Relaxed structures from a DFT study of one CO molecule in amorphous SiO2 of low density

They can include metastable forms, forms that only their symmetry keeps from distorting, and reference structures, such as a clean host or a free molecule. Many lattices were held, and may come from another functional. Learned potentials proposed many of the starting structures, and made any amorphous part.

A cell of the film with one added CO (1 C, 73 O and 36 Si atoms), relaxed in r2SCAN+rVV10:
110
Lattice="12.0063 -0.0987 -0.417 -0.0958 12.1549 0.129 -0.4126 0.1279 12.502" pbc="T T T"
O 10.184 1.19 -0.233
O 7.907 2.503 -0.088
Si 7.569 4.062 -0.047
O 1.873 4.33 0.009
Si 10.804 10.106 0.089
O 11.814 11.38 0.103
O 8.903 4.922 0.345
O 1.618 6.992 0.282
O 11.689 8.765 0.262
O 7.881 12.034 0.271
O 0.755 1.85 0.482
Si 0.583 3.461 0.49
Si 1.269 8.515 0.703
O 7.231 9.515 0.687
Si 7.122 7.905 0.763
O 6.447 4.298 1.099
O 9.684 10.305 1.241
Si 8.114 10.754 1.247
O 8.507 7.321 1.395
Si 9.106 5.842 1.676
O 5.863 7.515 1.708
O 0.192 3.973 1.954
O 10.657 5.951 2.083
O 1.792 8.673 2.223
Si 6.717 4.454 2.686
O 8.209 5.124 2.84
O 7.684 11.112 2.778
Si -0.026 5.214 2.949
O 1.242 6.209 3.02
Si 5.287 7.018 3.144
O 3.705 7.218 3.232
O 5.583 5.425 3.293
Si 2.135 7.532 3.329
O 6.707 2.989 3.36
O 8.538 1.078 4.001
O 11.744 4.432 3.967
Si 8.32 11.601 4.196
O 6.024 7.848 4.345
O 9.684 10.729 4.39
Si 7.505 2.229 4.54
O 8.65 8.242 4.484
O 11.297 8.585 4.675
O 1.789 8.072 4.812
Si 9.854 9.231 5.001
Si 7.349 7.57 5.229
O 8.296 3.362 5.353
Si 11.393 4.993 5.429
O 7.387 5.955 5.376
O 6.426 1.508 5.508
O 9.857 5.436 5.503
O 7.435 11.313 5.548
Si 0.541 7.956 5.834
Si 8.424 4.851 5.931
C 3.744 5.276 6.172
O 0.266 6.399 6.155
Si 6.499 0.09 6.284
O 4.979 11.489 6.294
O 11.619 3.798 6.465
O 9.756 9.322 6.619
O 4.652 4.834 6.691
O 7.387 8.19 6.746
O 3.266 9.551 7.11
O 2.548 12.106 7.182
O 0.877 8.628 7.271
Si 3.794 11.061 7.284
O 8.217 4.731 7.536
Si 8.804 8.412 7.548
O 6.911 0.417 7.834
O 1.35 2.188 7.809
O 9.509 6.975 7.823
O 10.792 1.661 7.869
Si -0.075 2.915 8.089
Si 2.222 8.828 8.133
Si 1.843 0.711 8.241
Si 8.759 5.784 8.634
O 2.852 7.424 8.659
Si 11.117 0.358 8.798
O 4.405 11.108 8.781
O 0.415 12.011 8.765
O 9.798 11.468 8.906
O 8.656 9.087 8.979
Si 6.945 0.331 9.465
O 2.892 0.876 9.481
O 0.004 3.759 9.456
O 7.618 6.5 9.503
O 1.962 9.723 9.486
O 9.753 4.991 9.594
O 5.063 6.532 9.779
Si 8.874 10.447 9.777
O 7.367 11 9.975
Si 4.026 12.065 10.034
Si 11.205 4.577 10.087
Si 3.598 7.1 10.067
O 5.513 0.685 10.174
O 11.436 0.845 10.303
O 8.011 1.28 10.26
Si 6.441 6.308 10.575
O 0.134 5.972 10.766
O 2.782 6.005 10.918
O 3.673 8.457 10.966
Si 2.675 9.735 10.971
O 6.542 4.77 11.085
O 9.598 10.169 11.181
O 3.517 11.097 11.223
O 11.002 3.805 11.494
Si 1.42 5.9 11.757
O 6.53 7.369 11.796
Si 11.278 0.851 11.905
Si 8.207 1.299 11.89
O 1.593 9.628 12.155

A cell of the film with one added CO (1 C, 73 O and 36 Si atoms), relaxed in r2SCAN+rVV10:
110
Lattice="12.0063 -0.0987 -0.417 -0.0958 12.1549 0.129 -0.4126 0.1279 12.502" pbc="T T T"
O 10.188 1.202 -0.218
O 7.913 2.52 -0.075
Si 7.577 4.08 -0.034
O 1.876 4.345 0.024
Si 10.807 10.119 0.102
O 11.816 11.394 0.122
O 1.626 7.008 0.298
O 11.695 8.779 0.273
O 7.883 12.049 0.286
O 8.912 4.939 0.359
O 0.758 1.864 0.499
Si 0.586 3.475 0.505
Si 1.276 8.53 0.718
O 7.227 9.531 0.707
Si 7.125 7.918 0.775
O 6.454 4.317 1.11
O 9.685 10.315 1.254
Si 8.117 10.768 1.261
O 8.512 7.34 1.406
Si 9.111 5.861 1.69
O 5.866 7.514 1.713
O 0.193 3.99 1.968
O 10.661 5.97 2.1
O 1.795 8.69 2.24
O 4.343 11.587 2.23
C 4.488 10.511 2.563
Si 6.722 4.472 2.697
O 7.689 11.128 2.792
O 8.214 5.143 2.853
Si -0.024 5.231 2.963
O 1.243 6.227 3.034
Si 5.291 7.034 3.155
O 3.706 7.213 3.247
O 5.592 5.441 3.308
Si 2.142 7.546 3.342
O 6.72 3.002 3.365
O 8.55 1.092 4.014
O 11.753 4.447 3.981
Si 8.328 11.615 4.21
O 6.034 7.864 4.351
O 9.69 10.741 4.401
Si 7.516 2.246 4.548
O 8.659 8.252 4.498
O 11.305 8.596 4.69
O 1.8 8.082 4.829
Si 9.861 9.242 5.014
Si 7.354 7.584 5.24
O 8.309 3.38 5.36
Si 11.4 5.008 5.444
O 7.391 5.969 5.396
O 6.437 1.527 5.519
O 9.866 5.46 5.51
O 7.438 11.33 5.56
Si 8.436 4.868 5.941
Si 0.549 7.97 5.851
O 0.284 6.408 6.171
Si 6.504 0.109 6.295
O 4.981 11.512 6.305
O 11.614 3.811 6.48
O 9.763 9.337 6.631
O 7.392 8.209 6.756
O 3.268 9.573 7.126
O 2.552 12.126 7.198
O 0.881 8.645 7.287
Si 3.798 11.082 7.298
O 8.235 4.741 7.546
Si 8.809 8.428 7.559
O 6.915 0.435 7.847
O 1.35 2.204 7.83
O 9.514 6.991 7.834
O 10.792 1.677 7.891
Si -0.075 2.931 8.106
Si 2.226 8.847 8.15
Si 1.845 0.727 8.258
Si 8.765 5.8 8.645
O 2.853 7.444 8.676
Si 11.121 0.371 8.814
O 4.411 11.128 8.795
O 0.418 12.024 8.78
O 9.801 11.483 8.922
O 8.662 9.102 8.991
Si 6.949 0.346 9.478
O 2.893 0.889 9.5
O 0.001 3.778 9.47
O 7.617 6.517 9.504
O 1.967 9.743 9.504
O 9.754 5.014 9.616
O 5.065 6.546 9.796
Si 8.877 10.461 9.79
O 7.37 11.014 9.987
Si 4.032 12.082 10.049
Si 11.206 4.595 10.105
Si 3.601 7.114 10.081
O 5.518 0.702 10.187
O 11.442 0.855 10.321
O 8.016 1.293 10.275
Si 6.447 6.326 10.586
O 0.136 5.988 10.785
O 2.784 6.02 10.932
O 3.679 8.47 10.982
Si 2.684 9.75 10.987
O 6.554 4.789 11.097
O 9.601 10.183 11.195
O 3.529 11.111 11.24
O 11.005 3.817 11.509
Si 1.425 5.915 11.772
O 6.542 7.392 11.803
Si 11.282 0.865 11.922
Si 8.21 1.314 11.905
O 1.606 9.646 12.178

A cell of the film with one added CO (1 C, 73 O and 36 Si atoms), relaxed in r2SCAN+rVV10:
110
Lattice="12.0063 -0.0987 -0.417 -0.0958 12.1549 0.129 -0.4126 0.1279 12.502" pbc="T T T"
O 10.196 1.184 -0.258
O 7.945 2.534 -0.097
Si 7.623 4.094 -0.058
Si 10.812 10.13 0.076
O 11.835 11.394 0.085
O 8.956 4.949 0.342
O 1.613 7.019 0.269
O 11.691 8.787 0.26
O 7.879 12.062 0.263
O 0.76 1.871 0.468
Si 0.565 3.479 0.475
Si 7.138 7.93 0.742
Si 1.272 8.542 0.691
O 7.241 9.541 0.668
O 6.491 4.341 1.076
O 9.691 10.339 1.226
Si 8.119 10.78 1.235
O 8.528 7.354 1.369
Si 9.135 5.882 1.668
O 5.885 7.535 1.692
O 0.185 3.998 1.94
O 10.683 6 2.084
O 1.808 8.694 2.208
Si 6.748 4.483 2.666
O 8.235 5.165 2.829
O 7.694 11.128 2.769
Si -0.01 5.241 2.938
O 1.269 6.222 3.004
Si 5.308 7.035 3.127
O 3.726 7.237 3.215
O 6.751 3.012 3.329
O 5.605 5.443 3.272
Si 2.155 7.551 3.309
O 8.569 1.091 3.981
O 11.76 4.456 3.954
Si 8.337 11.615 4.184
O 6.044 7.867 4.326
O 9.698 10.739 4.38
Si 7.544 2.253 4.514
O 8.669 8.253 4.465
O 11.314 8.592 4.652
O 1.811 8.084 4.796
Si 9.873 9.238 4.985
Si 7.367 7.585 5.211
O 8.345 3.386 5.319
Si 11.415 5.012 5.419
O 7.405 5.969 5.358
O 6.463 1.545 5.491
O 9.884 5.472 5.498
O 7.448 11.339 5.536
Si 0.56 7.972 5.817
Si 8.451 4.872 5.908
O 0.303 6.41 6.144
Si 6.516 0.125 6.265
O 4.986 11.542 6.27
O 11.634 3.808 6.445
O 9.782 9.322 6.603
O 7.408 8.206 6.727
O 3.26 9.603 7.07
O 0.888 8.654 7.25
O 2.561 12.161 7.169
Si 3.8 11.107 7.256
O 8.229 4.74 7.51
Si 8.823 8.422 7.535
O 6.922 0.442 7.819
O 9.518 6.981 7.823
O 10.793 1.686 7.864
O 1.356 2.225 7.857
Si -0.079 2.946 8.093
Si 2.237 8.863 8.103
Si 1.845 0.734 8.241
Si 8.735 5.801 8.618
O 2.883 7.463 8.613
O 0.414 12.024 8.732
Si 11.125 0.376 8.78
O 4.415 11.124 8.754
O 9.802 11.492 8.894
O 8.674 9.105 8.962
Si 6.953 0.346 9.449
O -0.047 3.815 9.446
O 7.572 6.542 9.438
O 2.884 0.855 9.494
O 1.977 9.744 9.467
O 9.68 5.002 9.625
O 5.034 6.503 9.806
Si 8.885 10.464 9.762
Si 3.576 7.104 10.037
O 7.377 11.015 9.957
Si 4.038 12.057 10.022
Si 11.144 4.602 10.096
O 5.519 0.687 10.157
O 8.011 1.3 10.248
O 11.462 0.859 10.284
C 4.006 3.372 10.577
Si 6.442 6.332 10.558
O 0.047 6.012 10.786
O 2.697 6.029 10.849
O 3.66 8.447 10.956
Si 2.682 9.738 10.956
O 6.61 4.8 11.068
O 9.608 10.189 11.167
O 3.55 11.082 11.212
O 10.969 3.801 11.49
O 3.978 2.982 11.645
Si 1.365 5.934 11.731
O 6.545 7.4 11.772
Si 11.295 0.864 11.885
Si 8.217 1.316 11.876
O 1.592 9.649 12.135
O 1.426 4.49 12.478

A cell of the film with one added CO (1 C, 73 O and 36 Si atoms), relaxed in r2SCAN+rVV10:
110
Lattice="12.0063 -0.0987 -0.417 -0.0958 12.1549 0.129 -0.4126 0.1279 12.502" pbc="T T T"
O 10.177 1.191 -0.157
O 7.904 2.515 -0.03
Si 7.573 4.074 0
O 1.834 4.352 0.037
Si 10.8 10.118 0.137
O 11.812 11.391 0.152
O 1.621 7.016 0.322
O 11.688 8.779 0.313
O 7.868 12.046 0.333
O 8.908 4.934 0.387
O 0.748 1.863 0.536
Si 0.562 3.473 0.545
Si 1.27 8.538 0.744
O 7.226 9.524 0.733
Si 7.117 7.914 0.802
O 6.451 4.318 1.146
O 9.679 10.316 1.289
Si 8.107 10.76 1.301
O 8.509 7.337 1.423
Si 9.11 5.861 1.713
O 5.867 7.519 1.758
O 0.197 3.984 2.017
O 10.661 5.969 2.121
O 1.802 8.694 2.263
Si 6.727 4.471 2.732
O 7.683 11.11 2.836
O 8.216 5.149 2.882
Si -0.025 5.235 2.999
O 1.243 6.23 3.063
Si 5.291 7.023 3.194
O 5.588 5.431 3.343
O 3.708 7.224 3.278
O 6.735 3.002 3.402
Si 2.14 7.552 3.367
O 8.559 1.081 4.04
O 11.745 4.466 4.022
Si 8.323 11.605 4.251
O 6.028 7.855 4.391
O 8.653 8.247 4.527
O 9.684 10.731 4.451
Si 7.546 2.249 4.578
O 11.301 8.585 4.713
O 1.8 8.088 4.853
Si 9.859 9.228 5.051
Si 7.354 7.574 5.274
O 8.354 3.384 5.373
O 7.398 5.958 5.417
Si 11.41 5.02 5.491
O 6.472 1.554 5.57
O 9.878 5.479 5.576
O 7.433 11.34 5.605
Si 0.553 7.978 5.879
Si 8.447 4.867 5.974
O 0.3 6.417 6.216
Si 6.511 0.132 6.344
O 4.974 11.566 6.343
O 11.634 3.815 6.516
O 9.77 9.303 6.67
O 7.394 8.191 6.792
O 3.262 9.625 7.142
O 0.883 8.675 7.304
Si 3.792 11.133 7.334
O 2.543 12.173 7.258
O 4.84 3.937 7.387
C 4.661 2.838 7.609
O 8.215 4.727 7.574
Si 8.806 8.41 7.603
O 6.929 0.443 7.895
O 10.779 1.684 7.922
O 1.348 2.237 7.941
O 9.498 6.97 7.904
Si -0.094 2.949 8.165
Si 2.231 8.881 8.162
Si 1.839 0.747 8.336
Si 8.714 5.785 8.69
O 2.864 7.472 8.666
O 4.413 11.156 8.828
O 0.406 12.038 8.827
Si 11.104 0.379 8.852
O 8.651 9.101 9.025
O 9.789 11.484 8.955
Si 6.946 0.347 9.526
O -0.072 3.81 9.522
O 7.548 6.516 9.512
O 1.974 9.758 9.527
O 2.871 0.875 9.593
O 9.657 4.988 9.701
O 5.011 6.5 9.85
Si 8.869 10.46 9.825
O 7.362 11.012 10.03
Si 3.555 7.103 10.089
Si 4.033 12.081 10.102
O 5.519 0.705 10.243
Si 11.123 4.596 10.174
O 8.017 1.29 10.324
O 11.411 0.87 10.359
Si 6.406 6.311 10.62
O 0.027 6.006 10.86
O 2.68 6.014 10.887
O 3.643 8.441 11.015
Si 2.678 9.744 11.017
O 6.544 4.774 11.13
O 9.596 10.18 11.228
O 3.553 11.083 11.28
O 10.956 3.801 11.572
Si 1.36 5.924 11.788
O 6.512 7.378 11.836
Si 11.269 0.864 11.962
Si 8.203 1.307 11.955
O 1.585 9.653 12.194

A cell of the film with one added CO (1 C, 73 O and 36 Si atoms), relaxed in r2SCAN+rVV10:
110
Lattice="12.4494 0.5335 -0.5064 0.535 12.3085 0.1234 -0.499 0.114 12.1183" pbc="T T T"
O 7.395 6.504 -0.128
O 11.626 1.929 -0.034
Si 7.787 3.297 0.049
Si 11.583 10.513 0.035
Si 4.275 9.169 0.071
Si 10.78 3.226 0.419
O 11.173 6.374 0.648
O 9.212 2.822 0.674
Si 6.345 5.657 0.789
O 2.92 9.687 0.782
O 10.359 10.088 0.998
O 6.964 4.196 1.119
O 1.232 7.666 1.22
Si 2.056 6.27 1.264
O 5.174 8.558 1.272
O 0.439 10.133 1.493
O 11.477 3.982 1.688
Si 1.695 9.153 1.682
Si 11.99 5.531 1.792
O 1.135 5.137 1.96
O 3.43 6.592 2.069
O 6.026 6.339 2.224
Si 4.817 7.401 2.362
Si 10.291 9.873 2.598
O 11.263 8.663 3.049
O 8.742 9.591 3.02
O 2.142 9.078 3.223
O 11.706 6.113 3.269
O 10.788 11.208 3.398
O 4.628 8.12 3.787
O 6.641 10.907 4.045
Si 11.683 7.507 4.096
O 3.967 10.661 4.089
Si 3.418 9.133 4.205
Si 7.962 10.028 4.371
O 9.525 0.931 4.808
Si 5.264 11.235 4.848
Si 10.39 11.659 4.902
O 4.683 0.52 5.034
O 7.505 8.759 5.246
O 0.688 7.245 5.252
O 10.58 7.472 5.28
O 9.017 10.874 5.29
O 7.022 1.636 5.537
O 2.922 8.652 5.649
O 9.014 3.322 5.745
Si 8.608 1.758 5.842
O 11.567 11.306 5.944
Si 5.603 1.218 6.185
O 5.221 10.446 6.271
Si 1.703 7.872 6.355
O 0.434 2.364 6.817
O 4.839 2.494 6.807
O 7.548 5.276 6.805
Si 10.203 7.043 6.792
Si 7.447 8.473 6.836
Si 8.881 4.396 6.945
O 10.11 5.429 6.889
C 11.975 2.803 6.984
O 6.207 7.454 7.099
O 2.317 6.657 7.24
O 0.937 9.005 7.213
Si 12.483 10.798 7.158
O 8.852 7.79 7.261
O 8.902 1.209 7.35
O 6.41 12.406 7.467
Si 5.978 10.847 7.645
O 5.191 4.997 7.674
Si 6.439 5.988 7.736
O 7.231 9.819 7.733
O 11.368 7.446 7.813
O 2.923 4.028 7.903
Si 4.486 3.575 7.959
O 0.96 11.481 8.261
O 8.768 3.605 8.354
Si 2.393 5.495 8.372
O 11.594 10.276 8.427
Si 8.671 2.027 8.738
O 0.892 5.279 8.928
O 4.993 10.715 8.907
O 7.21 1.629 9.3
O 6.838 6.267 9.278
O 4.934 2.948 9.394
Si -0.104 6.405 9.492
O 3.34 5.98 9.597
Si 12.381 9.695 9.734
O 9.814 1.733 9.808
Si 1.382 11.665 9.836
O 0.667 7.755 9.951
O 2.942 12.07 9.957
Si 5.839 1.813 10.145
Si 4.467 11.544 10.196
O 4.94 0.477 10.303
O 11.62 6.36 10.273
O -0.114 0.418 10.479
O 9.073 6.578 10.59
O 1.124 10.223 10.553
Si 7.582 5.974 10.661
Si 10.93 1.106 10.775
O 7.574 4.363 10.878
O 11.349 9.541 10.973
Si 3.349 6.424 11.137
Si 10.421 5.985 11.238
O 3.505 8.042 11.179
O 10.336 4.374 11.295
O 10.836 12.022 11.405
O 4.482 10.525 11.453
O 6.319 2.226 11.645
O 1.975 5.953 11.877
O 4.532 5.674 11.957

A cell of the film with one added CO (1 C, 73 O and 36 Si atoms), relaxed in r2SCAN+rVV10:
110
Lattice="12.4494 0.5335 -0.5064 0.535 12.3085 0.1234 -0.499 0.114 12.1183" pbc="T T T"
O 7.401 6.503 -0.108
O 11.622 1.931 -0.023
Si 11.584 10.516 0.042
Si 7.784 3.302 0.051
Si 4.279 9.168 0.073
Si 10.777 3.229 0.428
O 9.208 2.828 0.68
O 11.165 6.375 0.657
Si 6.344 5.656 0.799
O 2.925 9.686 0.787
O 10.363 10.085 1.007
O 6.956 4.191 1.126
O 1.229 7.67 1.221
Si 2.053 6.274 1.267
O 5.18 8.556 1.272
O 0.443 10.137 1.494
O 11.475 3.985 1.697
Si 1.697 9.155 1.684
Si 11.987 5.534 1.798
O 1.131 5.142 1.962
O 3.427 6.6 2.074
O 6.02 6.335 2.235
Si 4.816 7.404 2.366
Si 10.29 9.873 2.607
O 8.739 9.594 3.019
O 11.261 8.666 3.062
O 2.139 9.081 3.226
O 11.706 6.116 3.276
O 10.784 11.211 3.404
O 4.626 8.129 3.788
O 6.634 10.908 4.044
Si 11.685 7.509 4.106
O 3.96 10.67 4.089
Si 3.415 9.14 4.208
Si 7.956 10.029 4.37
O 9.517 0.932 4.811
Si 5.258 11.243 4.846
Si 10.383 11.661 4.908
O 4.689 0.53 5.03
O 7.498 8.755 5.239
O 0.693 7.246 5.257
O 10.586 7.475 5.294
O 9.008 10.875 5.291
O 7.023 1.65 5.55
O 2.921 8.66 5.653
Si 8.611 1.764 5.849
O 9.024 3.327 5.758
O 11.556 11.303 5.952
Si 5.601 1.228 6.187
O 5.207 10.458 6.271
Si 1.704 7.877 6.36
O 4.833 2.501 6.81
O 7.542 5.273 6.82
Si 10.201 7.048 6.805
Si 7.442 8.473 6.83
O 10.106 5.435 6.904
Si 8.88 4.402 6.955
O 6.204 7.455 7.101
O 2.319 6.665 7.246
O 0.932 9.007 7.218
Si 12.476 10.799 7.165
O 8.847 7.796 7.262
O 8.913 1.214 7.357
O 6.405 12.413 7.467
Si 5.971 10.855 7.641
O 5.183 5.004 7.679
Si 6.433 5.992 7.747
O 7.224 9.826 7.716
O 11.357 7.453 7.835
O 2.916 4.032 7.902
Si 4.479 3.581 7.963
O 0.952 11.481 8.268
O 8.783 3.605 8.363
Si 2.39 5.5 8.377
O 11.587 10.276 8.432
Si 8.666 2.028 8.746
O 0.891 5.29 8.934
O 4.997 10.718 8.912
O 7.2 1.637 9.293
O 6.829 6.273 9.288
O 4.928 2.954 9.397
Si -0.105 6.41 9.505
O 3.341 5.979 9.602
Si 12.373 9.699 9.742
O 9.808 1.732 9.818
Si 1.373 11.668 9.841
O 0.665 7.761 9.961
O 2.936 12.065 9.963
Si 5.833 1.817 10.146
Si 4.463 11.548 10.199
O 4.928 0.486 10.304
O 11.626 6.363 10.29
O -0.12 0.424 10.485
O 9.076 6.575 10.59
O 1.111 10.23 10.565
Si 7.578 5.987 10.671
C 7.707 9.574 10.669
O 7.942 10.686 10.676
Si 10.927 1.108 10.785
O 7.569 4.372 10.885
O 11.335 9.544 10.977
Si 3.351 6.427 11.141
Si 10.42 5.985 11.245
O 3.507 8.045 11.179
O 10.338 4.373 11.301
O 10.834 12.024 11.416
O 4.489 10.525 11.455
O 6.321 2.227 11.644
O 1.976 5.957 11.882
O 4.533 5.678 11.963

A cell of the film with one added CO (1 C, 73 O and 36 Si atoms), relaxed in r2SCAN+rVV10:
110
Lattice="12.4494 0.5335 -0.5064 0.535 12.3085 0.1234 -0.499 0.114 12.1183" pbc="T T T"
O 7.388 6.51 -0.12
O 11.605 1.912 -0.018
Si 11.578 10.51 0.038
Si 7.783 3.303 0.064
Si 4.28 9.179 0.08
Si 10.777 3.224 0.425
O 11.19 6.369 0.641
O 9.207 2.83 0.691
Si 6.34 5.663 0.799
O 2.919 9.688 0.786
O 10.357 10.085 1.005
O 6.958 4.202 1.132
O 1.225 7.673 1.234
Si 2.057 6.282 1.268
O 5.178 8.571 1.283
O 0.437 10.142 1.491
O 11.489 3.979 1.686
Si 1.692 9.162 1.687
Si 12.004 5.527 1.786
O 1.15 5.136 1.958
O 3.431 6.606 2.072
O 6.023 6.347 2.234
Si 4.817 7.413 2.371
Si 10.288 9.871 2.605
O 8.738 9.594 3.025
O 11.256 8.66 3.057
O 2.138 9.093 3.229
O 11.721 6.112 3.261
O 10.788 11.206 3.404
O 4.622 8.127 3.797
Si 11.682 7.5 4.097
O 3.966 10.669 4.101
O 6.64 10.909 4.053
Si 3.412 9.142 4.213
Si 7.961 10.03 4.377
O 9.522 0.931 4.811
Si 5.265 11.239 4.859
Si 10.389 11.66 4.908
O 4.689 0.525 5.04
O 0.681 7.249 5.262
O 10.572 7.444 5.275
O 7.506 8.76 5.253
O 9.016 10.875 5.296
O 7.025 1.649 5.547
O 2.913 8.66 5.655
Si 8.613 1.761 5.848
O 9.029 3.323 5.762
O 11.563 11.303 5.952
Si 5.607 1.224 6.192
O 5.223 10.453 6.283
Si 1.698 7.875 6.363
O 4.84 2.499 6.811
O 7.547 5.277 6.811
Si 10.207 7.037 6.796
Si 7.455 8.478 6.843
O 10.11 5.426 6.925
Si 8.878 4.397 6.959
O 6.214 7.461 7.108
O 2.318 6.66 7.244
O 0.934 9.006 7.226
Si 12.477 10.797 7.169
O 8.861 7.794 7.265
O 8.907 1.209 7.356
O 6.417 12.412 7.473
O 5.189 5.007 7.671
Si 6.439 5.994 7.742
O 7.238 9.824 7.739
Si 5.984 10.853 7.655
O 11.388 7.449 7.796
O 2.929 4.03 7.911
Si 4.493 3.582 7.964
O 0.95 11.482 8.273
O 8.76 3.598 8.364
Si 2.401 5.499 8.377
O 11.587 10.274 8.436
Si 8.667 2.02 8.748
O 0.904 5.28 8.942
O 5.004 10.722 8.921
O 7.217 1.612 9.323
O 6.836 6.267 9.285
O 4.963 2.963 9.392
Si -0.102 6.404 9.489
O 3.349 5.991 9.601
Si 12.375 9.692 9.742
O 9.829 1.732 9.8
Si 1.378 11.661 9.844
O 0.662 7.753 9.96
O 2.939 12.064 9.961
Si 5.84 1.819 10.157
Si 4.467 11.553 10.205
O 4.93 0.491 10.31
O 11.606 6.35 10.255
O -0.111 0.413 10.5
O 9.068 6.579 10.602
O 1.117 10.22 10.561
Si 7.577 5.977 10.672
Si 10.925 1.098 10.784
O 7.565 4.366 10.891
O 2.296 2.782 11.047
O 11.344 9.534 10.981
Si 3.357 6.439 11.139
Si 10.419 5.976 11.235
O 3.522 8.055 11.182
O 10.318 4.367 11.297
C 1.258 3.086 11.399
O 10.823 12.013 11.4
O 4.485 10.539 11.467
O 6.317 2.23 11.658
O 1.976 5.98 11.877
O 4.527 5.677 11.968

A cell of the film with one added CO (1 C, 73 O and 36 Si atoms), relaxed in r2SCAN+rVV10:
110
Lattice="12.4494 0.5335 -0.5064 0.535 12.3085 0.1234 -0.499 0.114 12.1183" pbc="T T T"
O 5.016 5.547 -0.141
O 7.379 6.501 -0.116
O 11.624 1.93 -0.016
O 2.983 2.208 0.069
Si 7.782 3.296 0.066
Si 4.268 9.164 0.085
Si 11.579 10.512 0.054
Si 10.775 3.226 0.439
O 9.207 2.82 0.69
O 11.166 6.372 0.671
Si 6.333 5.653 0.805
O 2.91 9.674 0.795
O 10.356 10.08 1.016
O 6.958 4.195 1.137
Si 2.046 6.272 1.286
O 1.216 7.664 1.251
O 5.169 8.557 1.286
O 0.435 10.136 1.512
O 11.472 3.979 1.709
Si 1.687 9.152 1.703
Si 11.985 5.529 1.812
O 1.13 5.13 1.974
O 3.422 6.596 2.089
O 6.017 6.337 2.24
Si 4.81 7.403 2.378
Si 10.286 9.867 2.616
O 8.737 9.584 3.037
O 11.259 8.661 3.072
O 2.136 9.083 3.244
O 11.706 6.111 3.289
O 10.78 11.205 3.413
O 4.624 8.123 3.803
Si 11.682 7.505 4.118
O 3.961 10.664 4.11
O 6.634 10.902 4.056
Si 3.413 9.135 4.225
Si 7.956 10.024 4.386
O 9.519 0.927 4.825
Si 5.261 11.235 4.863
Si 10.383 11.655 4.918
O 4.691 0.521 5.049
O 0.687 7.244 5.272
O 10.579 7.468 5.303
O 7.497 8.757 5.263
O 9.007 10.873 5.304
O 7.025 1.644 5.565
O 2.92 8.65 5.668
O 9.027 3.321 5.77
Si 8.613 1.759 5.861
O 11.558 11.294 5.96
Si 5.605 1.219 6.205
O 5.219 10.448 6.287
Si 1.702 7.87 6.376
O 4.836 2.492 6.828
O 7.538 5.267 6.818
Si 10.198 7.044 6.815
O 10.104 5.431 6.92
Si 7.44 8.471 6.853
Si 8.877 4.398 6.963
O 6.201 7.451 7.115
O 0.934 9.004 7.233
Si 12.478 10.795 7.175
O 2.315 6.657 7.261
O 8.844 7.788 7.277
O 8.912 1.212 7.371
O 6.411 12.405 7.486
O 5.183 4.996 7.692
Si 5.974 10.847 7.662
Si 6.432 5.985 7.751
O 11.356 7.454 7.84
O 7.223 9.815 7.752
O 2.914 4.026 7.907
Si 4.475 3.575 7.975
O 0.951 11.481 8.276
O 8.771 3.604 8.373
Si 2.381 5.487 8.389
O 11.59 10.275 8.445
Si 8.664 2.027 8.758
O 0.88 5.282 8.941
O 4.987 10.718 8.924
O 7.203 1.63 9.315
O 6.837 6.262 9.291
O 4.927 2.949 9.412
Si -0.11 6.407 9.513
O 3.331 5.967 9.616
O 9.81 1.733 9.827
Si 12.379 9.696 9.752
Si 1.374 11.666 9.848
O 0.665 7.755 9.971
O 2.934 12.075 9.972
Si 5.831 1.813 10.162
Si 4.458 11.545 10.212
O 4.93 0.48 10.32
O 11.616 6.365 10.297
O -0.121 0.417 10.499
O 9.066 6.578 10.614
O 1.121 10.225 10.567
Si 7.575 5.973 10.678
Si 10.924 1.104 10.796
O 7.569 4.361 10.896
O 11.348 9.543 10.991
C 2.173 2.821 11.215
Si 3.341 6.42 11.153
O 3.508 8.037 11.191
O 10.334 4.375 11.314
Si 10.416 5.987 11.259
O 10.826 12.022 11.428
O 4.47 10.524 11.468
O 6.313 2.225 11.661
O 1.965 5.961 11.898
